Relaxed surfaces of TaAg3Te4 (P-43m)

Miller indices refer to the conventional cell with roughly a = 6.3 Å. A slab's termination, or an adsorbate's site, needn't be the most stable one. Unless it was free, the lattice is the bulk crystal's, which may come from another functional.

A (100) slab (12 Ag, 4 Ta and 16 Te atoms), relaxed in r2SCAN:
32
Lattice="9.1159 0 0 0 9.1159 0 0 0 27.7919" pbc="T T F"
Ag 0 0 7.791
Te 4.558 2.501 9.013
Te 4.558 6.614 9.013
Te 0 2.263 9.187
Te 0 6.853 9.187
Ta 0 0 10.724
Ag 2.369 2.258 10.661
Ag 6.747 2.258 10.661
Ta 4.558 4.558 10.669
Ag 2.369 6.858 10.661
Ag 6.747 6.858 10.661
Te 2.196 0 12.241
Te 6.92 0 12.241
Te 2.343 4.558 12.221
Te 6.773 4.558 12.221
Ag 0 0 13.919
Ag 4.558 4.558 13.873
Te 0 2.215 15.571
Te 4.558 2.362 15.551
Te 4.558 6.754 15.551
Te 0 6.901 15.571
Ta 0 0 17.123
Ag 2.3 2.189 17.131
Ag 6.816 2.189 17.131
Ta 4.558 4.558 17.068
Ag 2.3 6.927 17.131
Ag 6.816 6.927 17.131
Te 2.295 4.558 18.605
Te 6.821 4.558 18.605
Te 2.056 0 18.779
Te 7.059 0 18.779
Ag 4.558 4.558 20.001

A (100) slab (6 Ag, 2 Ta and 8 Te atoms), relaxed in r2SCAN with the first 8 atoms held:
16
Lattice="6.4459 0 0 0 6.4459 0 0 0 26.1215" pbc="T T F"
Te 1.553 1.553 10.555
Te 4.893 4.893 10.555
Ag 0 0 12.226
Te 4.893 1.553 13.896
Te 1.553 4.893 13.896
Ta 0 0 15.449
Ag 3.223 0 15.449
Ag 0 3.223 15.449
Te 4.996 1.45 7.367
Te 1.45 4.996 7.367
Ag 3.223 0 8.934
Ag 0 3.223 8.934
Ta 0 0 9.002
Te 1.6 1.6 17.026
Te 4.846 4.846 17.026
Ag 0 0 18.416

A (110) slab (9 Ag, 3 Ta and 12 Te atoms), relaxed in r2SCAN:
24
Lattice="6.4459 0 0 0 9.1159 0 0 0 28.5739" pbc="T T F"
Te 1.471 4.395 7.526
Ag 0.23 6.734 7.831
Te 4.968 2.403 9.594
Ag 3.207 4.546 9.683
Ta 6.429 4.574 9.756
Te 4.836 6.823 9.777
Te 1.562 4.559 11.93
Ag 6.362 2.315 11.971
Ag 0.021 6.851 12.02
Te 1.523 0.052 12.096
Ag 3.204 0.023 14.287
Ta 6.419 0.042 14.287
Te 4.859 2.23 14.287
Te 4.885 6.948 14.287
Te 1.523 0.052 16.478
Ag 6.362 2.315 16.603
Te 1.562 4.559 16.644
Ag 0.021 6.851 16.554
Ta 6.429 4.574 18.818
Te 4.836 6.823 18.797
Ag 3.207 4.546 18.891
Te 4.968 2.403 18.98
Ag 0.23 6.734 20.743
Te 1.471 4.395 21.048

A (310) slab (18 Ag, 6 Ta and 24 Te atoms), relaxed in r2SCAN with the first 20 atoms held:
48
Lattice="6.4459 0 0 0 20.3838 0 0 0 29.0198" pbc="T T F"
Te 4.893 12.156 12.434
Te 4.893 2.113 12.509
Ag 0 7.134 12.472
Ag 0 17.326 12.472
Te 1.553 9.21 13.416
Ta 0 4.077 13.491
Ag 3.223 4.077 13.491
Te 1.553 19.327 13.565
Ag 0 1.019 14.51
Te 4.893 6.041 14.473
Ag 0 11.211 14.51
Te 4.893 16.382 14.547
Te 1.553 3.095 15.455
Ta 0 18.345 15.529
Ag 3.223 18.345 15.529
Te 1.553 13.212 15.604
Ag 0 5.096 16.548
Ag 0 15.288 16.548
Te 4.893 20.309 16.511
Te 4.893 10.266 16.585
Te 1.547 17.365 7.618
Te 5.041 14.549 8.355
Ag 0.076 9.361 8.679
Ta 0.116 16.4 9.512
Ag 3.335 16.425 9.51
Te 1.579 11.369 9.555
Te 4.875 8.212 10.445
Te 5.071 18.446 10.368
Ag 6.365 13.44 10.476
Ag 0.236 2.95 10.724
Ag 3.219 10.2 11.444
Te 1.607 5.098 11.506
Ta 0.006 10.235 11.473
Te 1.664 15.336 11.511
Te 1.624 17.286 17.5
Te 1.588 7.128 17.584
Ta 6.443 12.238 17.571
Ag 3.225 12.253 17.625
Ag 0.076 19.26 18.341
Te 4.876 4.105 18.596
Ag 0.063 9.233 18.593
Te 4.982 14.154 18.636
Ta 0.019 6.178 19.547
Ag 3.246 6.162 19.604
Te 1.46 11.396 19.589
Ag 0.284 3.421 20.406
Te 5.003 8.053 20.604
Te 1.52 5.422 21.646

A (311) slab (18 Ag, 6 Ta and 24 Te atoms), relaxed in r2SCAN with the first 20 atoms held:
48
Lattice="9.1159 0 0 4.558 15.1171 0 0 0 26.4901" pbc="T T F"
Te 9.116 12.419 11.195
Te 2.196 4.835 11.337
Te 6.92 4.835 11.337
Te 4.558 12.268 11.266
Ag 4.558 0 11.77
Ag 2.279 7.559 11.77
Ag 6.837 7.559 11.77
Ta 9.116 5.497 12.741
Te 4.558 8.296 13.139
Te 9.116 8.145 13.21
Te 2.362 0.712 13.281
Te 6.754 0.712 13.281
Ag 2.279 3.436 13.713
Ag 6.837 3.436 13.713
Ag 4.558 10.994 13.713
Ta 4.558 1.374 14.685
Te 9.116 4.173 15.082
Te 4.558 4.022 15.153
Te 6.754 11.706 15.224
Te 11.478 11.706 15.224
Te 7.045 13.167 7.375
Te 11.187 13.167 7.375
Te 9.116 2.178 8
Ag 4.558 8.332 8.189
Ag 2.067 0.54 8.404
Ag 7.048 0.54 8.404
Ta 9.116 13.813 8.872
Te 4.558 1.345 9.347
Te 6.82 9.021 9.415
Te 11.412 9.021 9.415
Ag 6.821 11.796 9.746
Ag 11.41 11.796 9.746
Ag 9.116 3.731 10.149
Ta 4.558 9.649 10.819
Ag 9.116 6.872 15.671
Ag 6.743 14.456 15.663
Ag 11.488 14.456 15.663
Ta 4.558 12.379 16.632
Te 9.116 15.048 17.009
Te 6.895 7.495 17.315
Te 11.337 7.495 17.315
Te 4.558 14.946 17.262
Ag 4.558 2.56 17.383
Ag 6.777 10.304 17.636
Ag 11.455 10.304 17.636
Ta 9.116 8.431 18.266
Te 4.558 11.222 18.994
Te 9.116 10.845 19.171
